Relaxed surfaces of Cu2HgGeTe2S2 (Fmm2)

Miller indices refer to the conventional cell with roughly a = 8.4 Å, b = 8.4 Å, c = 11.3 Å. A slab's termination, or an adsorbate's site, needn't be the most stable one. Unless it was free, the lattice is the bulk crystal's, which may come from another functional.

A (001) slab (8 Cu, 4 Ge, 4 Hg, 8 S and 8 Te atoms), relaxed in RPBE with the first 22 atoms held:
32
Lattice="6.0317 0 0 -0.0184 12.0635 0 0 0 25.7292" pbc="T T F"
Cu -0.005 3.016 6.835
Cu -0.014 9.048 6.835
S 4.313 1.709 6.905
S 1.71 4.323 6.905
S 4.303 7.74 6.905
S 1.701 10.355 6.905
Ge 3.011 3.016 8.276
Ge 3.002 9.048 8.276
Hg 0 0 8.404
Hg -0.009 6.032 8.404
Te 1.63 1.632 10.082
Te 4.393 4.399 10.082
Te 1.621 7.664 10.082
Te 4.383 10.431 10.082
Cu 3.016 0 11.615
Cu -0.005 3.016 11.615
Cu 3.007 6.032 11.615
Cu -0.014 9.048 11.615
S 4.686 1.343 12.665
S 1.336 4.688 12.665
S 4.677 7.375 12.665
S 1.327 10.72 12.665
Ge 0 0 13.992
Ge -0.009 6.032 13.992
Hg 3.011 3.016 14.272
Hg 3.002 9.048 14.272
Te 1.156 1.541 15.844
Te 4.867 4.491 15.844
Te 1.146 7.573 15.844
Te 4.858 10.523 15.844
Cu 3.016 0 16.113
Cu 3.007 6.032 16.113

A (001) slab with C added as an adsorbate (1 C, 8 Cu, 4 Ge, 4 Hg, 8 S and 8 Te atoms), relaxed in RPBE with the first 22 atoms held:
33
Lattice="6.0317 0 0 -0.0184 12.0635 0 0 0 25.7292" pbc="T T F"
Cu 3.016 0 7.119
Cu 3.007 6.032 7.119
Te 1.169 1.556 7.383
Te 4.854 4.476 7.383
Te 1.159 7.588 7.383
Te 4.845 10.507 7.383
Hg 3.011 3.016 9.005
Hg 3.002 9.048 9.005
Ge 0 0 9.209
Ge -0.009 6.032 9.209
S 4.686 1.343 10.564
S 1.336 4.688 10.564
S 4.677 7.375 10.564
S 1.327 10.72 10.564
Cu 3.016 0 11.615
Cu -0.005 3.016 11.615
Cu 3.007 6.032 11.615
Cu -0.014 9.048 11.615
Te 1.63 1.632 13.147
Te 4.393 4.399 13.147
Te 1.621 7.664 13.147
Te 4.383 10.431 13.147
Hg 5.527 6.453 14.699
Hg -0.001 0.008 14.804
Ge 2.904 9.171 14.937
Ge 3.098 2.878 14.999
C 1.607 3.8 16.048
Cu 0.107 2.698 16.25
S 1.747 5.41 16.304
S 1.69 10.502 16.341
S 4.332 1.492 16.372
S 4.237 7.976 16.4
Cu 5.956 9.279 16.428

A (001) slab (8 Cu, 4 Ge, 4 Hg, 8 S and 8 Te atoms), relaxed in RPBE with the first 22 atoms held:
32
Lattice="6.0317 0 0 -0.0184 12.0635 0 0 0 25.7292" pbc="T T F"
Cu 3.016 0 7.119
Cu 3.007 6.032 7.119
Te 1.169 1.556 7.383
Te 4.854 4.476 7.383
Te 1.159 7.588 7.383
Te 4.845 10.507 7.383
Hg 3.011 3.016 9.005
Hg 3.002 9.048 9.005
Ge 0 0 9.209
Ge -0.009 6.032 9.209
S 4.686 1.343 10.564
S 1.336 4.688 10.564
S 4.677 7.375 10.564
S 1.327 10.72 10.564
Cu 3.016 0 11.615
Cu -0.005 3.016 11.615
Cu 3.007 6.032 11.615
Cu -0.014 9.048 11.615
Te 1.63 1.632 13.147
Te 4.393 4.399 13.147
Te 1.621 7.664 13.147
Te 4.383 10.431 13.147
Hg 5.973 0.061 14.819
Hg 5.941 6.11 14.814
Ge 2.982 9.067 14.949
Ge 2.993 3.033 14.954
S 4.3 1.721 16.329
S 1.693 4.34 16.305
S 4.29 7.761 16.334
S 1.685 10.378 16.307
Cu 6.02 3.023 16.392
Cu 6.009 9.064 16.395

A (113) slab (6 Cu, 3 Ge, 3 Hg, 6 S and 6 Te atoms), relaxed in RPBE with the first 15 atoms held:
24
Lattice="6.0317 0 0 3.0021 10.7119 0 0 0 23.1705" pbc="T T F"
Te 0.873 0.808 5.994
S 1.602 4.952 6.572
Cu 6.309 3.126 6.917
Hg 6.689 7.379 7.21
Te 7.78 10.065 7.357
Cu 2.753 1.049 7.773
S 4.258 2.878 7.987
Ge 3.046 4.798 8.339
Te 4.402 7.01 9.109
Cu 3.016 9.209 9.53
S 1.684 0.194 9.698
Hg 6.041 2.441 10.119
Te 1.639 4.673 10.59
Cu 6.036 6.662 11.144
S 7.377 8.637 11.136
Ge 5.974 10.443 11.584
Te 4.437 1.868 12.387
Cu 3.125 4.137 12.755
S 4.786 5.841 12.951
Hg 2.713 7.99 13.563
Cu 0.631 1.755 13.754
Ge 6.922 5.737 13.788
Te 4.665 10.101 13.946
S 1.592 3.681 14.462

A (113) slab with C added as an adsorbate (1 C, 6 Cu, 3 Ge, 3 Hg, 6 S and 6 Te atoms), relaxed in RPBE with the first 15 atoms held:
25
Lattice="6.0317 0 0 3.0021 10.7119 0 0 0 23.1705" pbc="T T F"
S 1.6 3.723 6.205
Te 4.719 10.144 6.746
Cu 0.672 1.787 6.913
Ge 6.941 5.783 6.89
Hg 2.772 8.04 7.147
S 4.787 5.866 7.713
Cu 3.13 4.166 7.913
Te 4.467 1.908 8.264
Ge 6.032 10.497 9.109
Cu 6.036 6.662 9.526
S 7.377 8.637 9.534
Te 1.639 4.673 10.08
Hg 6.041 2.441 10.551
S 1.684 0.194 10.973
Cu 3.016 9.209 11.141
Te 4.617 7.107 11.737
Ge 3.163 4.983 12.257
S 4.188 2.905 12.645
Cu 2.62 1.179 12.855
Te 7.853 10.257 13.347
C 2.031 5.543 13.843
Cu 6.025 2.95 13.964
Hg 8.155 7.672 13.958
S 6.871 4.817 14.7
Te 0.939 0.749 14.768

A (113) slab with C added as an adsorbate (1 C, 6 Cu, 3 Ge, 3 Hg, 6 S and 6 Te atoms), relaxed in RPBE with the first 15 atoms held:
25
Lattice="6.0317 0 0 3.0021 10.7119 0 0 0 23.1705" pbc="T T F"
Te 0.873 0.808 5.994
S 1.602 4.952 6.572
Cu 6.309 3.126 6.917
Hg 6.689 7.379 7.21
Te 7.78 10.065 7.357
Cu 2.753 1.049 7.773
S 4.258 2.878 7.987
Ge 3.046 4.798 8.339
Te 4.402 7.01 9.109
Cu 3.016 9.209 9.53
S 1.684 0.194 9.698
Hg 6.041 2.441 10.119
Te 1.639 4.673 10.59
Cu 6.036 6.662 11.144
S 7.377 8.637 11.136
Ge 5.935 10.358 11.582
Te 4.285 1.895 12.357
Cu 3.025 4.418 13
S 5.03 5.737 12.97
Hg 2.581 7.648 13.625
Cu 6.269 1.065 13.688
Te 4.631 9.677 13.867
C 1.669 4.021 14.329
Ge 6.801 5.837 14.453
S 1.262 2.627 15.057

A (113) slab (6 Cu, 3 Ge, 3 Hg, 6 S and 6 Te atoms), relaxed in RPBE with the first 15 atoms held:
24
Lattice="6.0317 0 0 3.0021 10.7119 0 0 0 23.1705" pbc="T T F"
S 1.6 3.723 6.205
Te 4.719 10.144 6.746
Cu 0.672 1.787 6.913
Ge 6.941 5.783 6.89
Hg 2.772 8.04 7.147
S 4.787 5.866 7.713
Cu 3.13 4.166 7.913
Te 4.467 1.908 8.264
Ge 6.032 10.497 9.109
Cu 6.036 6.662 9.526
S 7.377 8.637 9.534
Te 1.639 4.673 10.08
Hg 6.041 2.441 10.551
S 1.684 0.194 10.973
Cu 3.016 9.209 11.141
Te 4.536 7.069 11.775
Ge 3.111 4.847 12.307
S 4.284 2.895 12.67
Cu 2.756 1.073 12.882
Te 7.803 10.104 13.325
Hg 6.972 7.395 13.643
Cu 6.323 3.152 13.749
S 1.677 4.926 14.11
Te 0.897 0.839 14.684

A (010) slab with Cu2Te4 beyond the crystal's formula (14 Cu, 6 Ge, 6 Hg, 12 S and 16 Te atoms), relaxed in r2SCAN:
54
Lattice="8.2828 0 0 0 11.2003 0 0 0 27.0371" pbc="T T F"
Te 5.12 7.782 6.552
Te 8.208 1.484 6.713
Te 7.871 7.412 7.125
Te 4.082 1.565 7.202
Cu 1.865 0.399 7.915
Cu 6.266 0.443 7.956
Cu 5.927 5.978 8.067
Hg 0.388 2.867 8.998
Hg 4.25 8.297 9.14
Ge 4.085 3.125 9.29
S 2.327 4.526 9.41
Ge 8.2 8.834 9.356
S 1.899 9.961 9.433
S 6.001 4.334 9.49
S 6.384 10.131 9.589
Te 8.244 6.981 11.201
Te 4.084 1.423 11.272
Cu 2.008 11.112 11.448
Te 8.268 1.517 11.5
Cu 2.051 5.459 11.457
Cu 6.155 5.484 11.476
Cu 6.199 0.02 11.579
Te 4.095 7.031 11.578
Hg 4.118 3.012 13.519
Ge 0.008 3.145 13.519
S 1.832 4.51 13.519
S 6.417 4.474 13.519
Hg 0.075 8.48 13.519
Ge 4.13 8.805 13.519
S 2.245 10.098 13.519
S 6.026 10.066 13.519
Cu 6.199 0.02 15.458
Te 8.268 1.517 15.537
Te 4.095 7.031 15.459
Cu 2.051 5.459 15.58
Cu 6.155 5.484 15.561
Cu 2.008 11.112 15.589
Te 4.084 1.423 15.765
Te 8.244 6.981 15.836
S 6.384 10.131 17.448
S 6.001 4.334 17.547
S 2.327 4.526 17.627
S 1.899 9.961 17.604
Ge 4.085 3.125 17.747
Ge 8.2 8.834 17.681
Hg 4.25 8.297 17.897
Hg 0.388 2.867 18.039
Cu 5.927 5.978 18.97
Cu 1.865 0.399 19.122
Cu 6.266 0.443 19.081
Te 4.082 1.565 19.835
Te 7.871 7.412 19.912
Te 8.208 1.484 20.324
Te 5.12 7.782 20.485

A (010) slab with Te2 beyond the crystal's formula (6 Cu, 3 Ge, 3 Hg, 6 S and 8 Te atoms), relaxed in r2SCAN:
26
Lattice="6.9651 0 0 -2.0402 6.6596 0 0 0 27.0371" pbc="T T F"
Te 5.897 2.006 6.575
Te 0.785 4.077 7.126
Cu 0.871 1.675 8.083
Hg 4.955 1.949 9.212
Ge -0.239 5.123 9.364
S 2.185 0.695 9.494
S 4.583 4.588 9.463
Te 1.261 4.056 11.216
Cu 1.247 1.495 11.464
Cu 3.698 4.853 11.516
Te 5.737 0.771 11.565
S 2.225 1.119 13.519
Ge 4.386 1.873 13.519
S 4.446 4.139 13.519
Hg 0.141 5.073 13.519
Te 5.737 0.771 15.472
Cu 3.698 4.853 15.521
Cu 1.247 1.495 15.574
Te 1.261 4.056 15.821
S 2.185 0.695 17.543
S 4.583 4.588 17.574
Ge -0.239 5.123 17.673
Hg 4.955 1.949 17.826
Cu 0.871 1.675 18.955
Te 0.785 4.077 19.912
Te 5.897 2.006 20.462

A (010) slab with Cu2Te2 beyond the crystal's formula (8 Cu, 3 Ge, 3 Hg, 6 S and 8 Te atoms), relaxed in r2SCAN:
28
Lattice="6.9651 0 0 -2.0402 6.6596 0 0 0 27.0371" pbc="T T F"
Te 5.718 0.923 6.67
Te 1.201 4.263 7.189
Cu 0.781 1.794 7.907
Cu 3.438 5.387 7.907
Hg 4.712 1.666 9.071
Ge -0.06 5.195 9.264
S 2.053 0.817 9.466
S 4.745 4.458 9.466
Te 1.314 4.179 11.244
Te 5.767 0.886 11.548
Cu 1.272 1.612 11.475
Cu 3.757 4.971 11.475
S 2.231 1.181 13.519
Ge 4.399 1.898 13.519
S 4.45 4.181 13.519
Hg 0.068 5.1 13.519
Te 5.767 0.886 15.49
Cu 1.272 1.612 15.563
Cu 3.757 4.971 15.563
Te 1.314 4.179 15.794
S 2.053 0.817 17.571
S 4.745 4.458 17.571
Ge -0.06 5.195 17.773
Hg 4.712 1.666 17.966
Cu 0.781 1.794 19.13
Cu 3.438 5.387 19.13
Te 1.201 4.263 19.848
Te 5.718 0.923 20.367

A (010) slab with Hg2Te2 beyond the crystal's formula (12 Cu, 6 Ge, 8 Hg, 12 S and 14 Te atoms), relaxed in r2SCAN:
52
Lattice="8.2828 0 0 0 11.2003 0 0 0 30.9119" pbc="T T F"
Hg 0 10.223 8.414
Te 0 1.714 8.48
Te 0 7.609 8.889
Te 4.141 1.593 9.133
Cu 1.915 0.549 9.835
Cu 6.368 0.549 9.835
Hg 0 2.829 11.164
Ge 4.141 3.051 11.247
Ge 0 8.66 11.245
S 2.272 4.317 11.346
S 6.01 4.317 11.346
S 1.836 10.122 11.379
S 6.447 10.122 11.379
Hg 4.141 8.967 11.683
Te 0 6.883 13.131
Te 4.141 1.357 13.238
Cu 2.076 5.316 13.357
Cu 6.207 5.316 13.357
Te 0 1.339 13.528
Te 4.141 6.862 13.459
Cu 2.09 11.051 13.476
Cu 6.192 11.051 13.476
Hg 4.141 2.972 15.456
Ge 0 3.077 15.456
S 1.834 4.434 15.456
S 6.449 4.434 15.456
Hg 0 8.411 15.456
Ge 4.141 8.566 15.456
S 2.278 9.912 15.456
S 6.005 9.912 15.456
Te 0 1.339 17.384
Cu 2.09 11.051 17.436
Cu 6.192 11.051 17.436
Te 4.141 6.862 17.453
Cu 2.076 5.316 17.554
Cu 6.207 5.316 17.554
Te 4.141 1.357 17.674
Te 0 6.883 17.781
Hg 4.141 8.967 19.228
S 1.836 10.122 19.533
S 6.447 10.122 19.533
S 2.272 4.317 19.566
S 6.01 4.317 19.566
Hg 0 2.829 19.748
Ge 4.141 3.051 19.665
Ge 0 8.66 19.667
Cu 1.915 0.549 21.077
Cu 6.368 0.549 21.077
Te 4.141 1.593 21.778
Te 0 7.609 22.023
Te 0 1.714 22.432
Hg 0 10.223 22.497
